Relaxed surfaces of Mg2SnSiAs4 (I-4)

Miller indices refer to the conventional cell with roughly a = 6.0 Å, c = 11.5 Å. A slab's termination, or an adsorbate's site, needn't be the most stable one. Unless it was free, the lattice is the bulk crystal's, which may come from another functional.

A (100) slab with H added as an adsorbate (As12HMg6Si3Sn3, net moment 1 μB), relaxed in r2SCAN+rVV10 with the first 14 atoms held:
25
Lattice="5.98 0 0 0 11.2885 0 0 0 23.0751" pbc="T T F"
As 1.832 3.375 5.775
As 3.946 1.933 5.921
Sn 2.609 11.198 7.164
Si 0.016 2.741 7.345
Mg 2.667 5.162 7.431
Mg 0.51 9.233 7.691
As 4.694 4.261 8.654
As 1.299 1.455 8.828
As 1.665 7.184 8.8
As 4.27 9.84 8.847
Mg 2.99 2.839 10.288
Sn 0 5.81 10.288
Si 2.99 8.455 10.288
Mg 0 11.201 10.288
As 1.643 9.783 11.704
As 4.699 1.469 11.784
As 4.301 7.151 11.79
As 1.294 4.279 11.881
Mg 0.598 7.802 12.954
Si 5.794 2.961 13.22
Sn 3.048 0.177 13.313
Mg 2.862 5.588 13.466
H 1.654 6.919 14.134
As 1.823 2.181 14.621
As 3.966 3.578 14.769

A (100) slab with H added as an adsorbate (As12HMg6Si3Sn3, net moment 1 μB), relaxed in r2SCAN+rVV10 with the first 14 atoms held:
25
Lattice="5.98 0 0 0 11.2885 0 0 0 23.0751" pbc="T T F"
As 1.832 3.375 5.775
As 3.946 1.933 5.921
Sn 2.609 11.198 7.164
Si 0.016 2.741 7.345
Mg 2.667 5.162 7.431
Mg 0.51 9.233 7.691
As 4.694 4.261 8.654
As 1.299 1.455 8.828
As 1.665 7.184 8.8
As 4.27 9.84 8.847
Mg 2.99 2.839 10.288
Sn 0 5.81 10.288
Si 2.99 8.455 10.288
Mg 0 11.201 10.288
As 1.78 9.863 11.728
As 4.632 1.429 11.801
As 4.307 7.155 11.751
As 1.241 4.27 11.924
Mg 5.625 9.063 12.856
Mg 3.239 5.228 13.15
Si 5.809 2.839 13.238
Sn 3.524 10.989 13.494
As 2.142 2.008 14.248
As 4.17 3.541 14.859
H 1.718 1.827 15.701

A (100) slab with H added as an adsorbate (As12HMg6Si3Sn3, net moment 1 μB), relaxed in r2SCAN+rVV10 with the first 14 atoms held:
25
Lattice="5.98 0 0 0 11.2885 0 0 0 23.0751" pbc="T T F"
As 1.832 3.375 5.775
As 3.946 1.933 5.921
Sn 2.609 11.198 7.164
Si 0.016 2.741 7.345
Mg 2.667 5.162 7.431
Mg 0.51 9.233 7.691
As 4.694 4.261 8.654
As 1.299 1.455 8.828
As 1.665 7.184 8.8
As 4.27 9.84 8.847
Mg 2.99 2.839 10.288
Sn 0 5.81 10.288
Si 2.99 8.455 10.288
Mg 0 11.201 10.288
As 4.594 1.479 11.652
As 4.292 7.122 11.771
As 1.813 9.892 11.779
As 1.339 4.266 11.894
Mg 5.649 9.035 12.857
Si 5.93 2.729 13.04
Mg 3.354 5.062 13.187
Sn 3.752 11.103 13.448
H 1.007 1.831 13.612
As 4.637 3.537 14.849
As 3.129 1.714 15.274

A (100) slab with H added as an adsorbate (As12HMg6Si3Sn3, net moment 1 μB), relaxed in r2SCAN+rVV10 with the first 14 atoms held:
25
Lattice="5.98 0 0 0 11.2885 0 0 0 23.0751" pbc="T T F"
As 1.832 3.375 5.775
As 3.946 1.933 5.921
Sn 2.609 11.198 7.164
Si 0.016 2.741 7.345
Mg 2.667 5.162 7.431
Mg 0.51 9.233 7.691
As 4.694 4.261 8.654
As 1.299 1.455 8.828
As 1.665 7.184 8.8
As 4.27 9.84 8.847
Mg 2.99 2.839 10.288
Sn 0 5.81 10.288
Si 2.99 8.455 10.288
Mg 0 11.201 10.288
As 4.308 7.172 11.75
As 1.741 9.832 11.728
As 4.677 1.431 11.852
As 1.26 4.264 11.894
Mg 5.581 9.095 12.889
Mg 3.207 5.264 13.164
Si 5.87 2.885 13.288
Sn 3.098 0.124 13.49
H 4.514 10.068 14.038
As 1.852 2.29 14.777
As 4.079 3.563 14.857
